Hexagonal In2SnO from first principles

In2SnO was derived from Sc2SnN (P63/mmc; itself a constructed crystal) by replacing Sc by In, then replacing N by O.

We optimised the atoms and lattice with plane-wave r2SCAN, keeping the symmetry. For comparison we relaxed it with the hybrid HSE06, PBEsol and the machine-learned potential MACE-MPA-0.

Computing times, on virtual CPUs of a shared AMD EPYC server
Method | k-points | One run
r2SCAN | 12×12×2 | 41 s on 1 CPU
PBEsol | 12×12×2 | 33 s on 1 CPU
r2SCAN (second run) | 12×12×2 | 38 s on 2 CPUs
HSE06 | 10×10×2 | 35 s on 4 CPUs
MACE-MPA-0 | n/a | under 1 s on 1 CPU
One run is the wall time to compute the 8-atom cell from scratch, at fixed geometry with those k-points, plus any analysis of its bands, orbitals and charges, which differs between methods.

A machine-learned potential finds that this structure, once disturbed, distorts and gains at least 108 meV per atom. HSE06 tends to make a metal's bands too wide and its moments too large, so a GGA is often nearer to measurement. The density of states is a broadened average over interpolated bands, and can be 20% or more from the value at the Fermi level itself.

The crystal is hexagonal (P63/mmc). Its primitive cell in extended XYZ format, in Å:
8
Lattice="3.2902 0 0 -1.6451 2.8494 0 0 0 17.5554" pbc="T T T"
O 0 0 0
O 0 0 8.778
In 0 1.9 10.305
In 1.645 0.95 7.25
In 1.645 0.95 1.527
In 0 1.9 16.028
Sn 0 1.9 4.389
Sn 1.645 0.95 13.167

Property | Method and value
Formation energy (eV/atom) | r2SCAN gives −0.470, HSE06 gives −0.362, PBEsol gives −0.495, MACE-MPA-0 gives −0.512
Volume per atom (Å³) | r2SCAN gives 20.57, HSE06 gives 20.57, PBEsol gives 20.11, MACE-MPA-0 gives 21.81
Bulk modulus (GPa) | PBEsol gives 61, MACE-MPA-0 gives 51
Density of states at E_F (states/eV per atom) | r2SCAN gives 0.32, HSE06 gives 0.28, PBEsol gives 0.35
Highest phonon at Γ (cm⁻¹) | PBEsol gives 155, MACE-MPA-0 gives 153

It has no band gap in r2SCAN. It has none in HSE06 either.

At 0 K, PBEsol finds it unstable, with imaginary vibration at the zone centre (down to 112i cm⁻¹).